Relaxed surfaces of SrHf2N3 (P-3m1)

Miller indices refer to the conventional cell with roughly a = 3.3 Å, c = 8.5 Å. A slab's termination, or an adsorbate's site, needn't be the most stable one. Unless it was free, the lattice is the bulk crystal's, which may come from another functional.

A (0001) slab (8 Hf, 12 N and 4 Sr atoms), relaxed in PBEsol:
24
Lattice="3.2606 0 0 0 5.6475 0 0 0 32.3595" pbc="T T F"
Sr 0 0.117 7.83
N 1.63 4.768 9.466
N 0 1.829 9.598
Hf 0 3.735 10.511
Hf 1.63 0.967 10.63
N 1.63 2.844 11.928
N 0 5.623 11.954
Hf 0 1.892 13.282
Hf 1.63 4.703 13.262
N 1.63 0.945 14.387
N 0 3.764 14.385
Sr 0 0 16.18
Sr 1.63 2.824 16.18
N 0 1.884 17.974
N 1.63 4.702 17.973
Hf 1.63 0.945 19.098
Hf 0 3.756 19.077
N 0 0.025 20.405
N 1.63 2.804 20.432
Hf 1.63 4.68 21.73
Hf 0 1.912 21.849
N 0 3.818 22.761
N 1.63 0.879 22.893
Sr 0 5.53 24.53

A (0001) slab with Sr beyond the crystal's formula (4 Hf, 6 N and 3 Sr atoms), relaxed in PBEsol:
13
Lattice="3.2606 0 0 -1.6303 2.8238 0 0 0 32.3595" pbc="T T F"
Sr 0 0 7.785
N 0 1.883 9.466
Hf 1.63 0.941 10.608
N 0 0 11.945
Hf 0 1.883 13.271
N 1.63 0.941 14.382
Sr 0 0 16.18
N 0 1.883 17.977
Hf 1.63 0.941 19.089
N 0 0 20.415
Hf 0 1.883 21.752
N 1.63 0.941 22.893
Sr 0 0 24.575
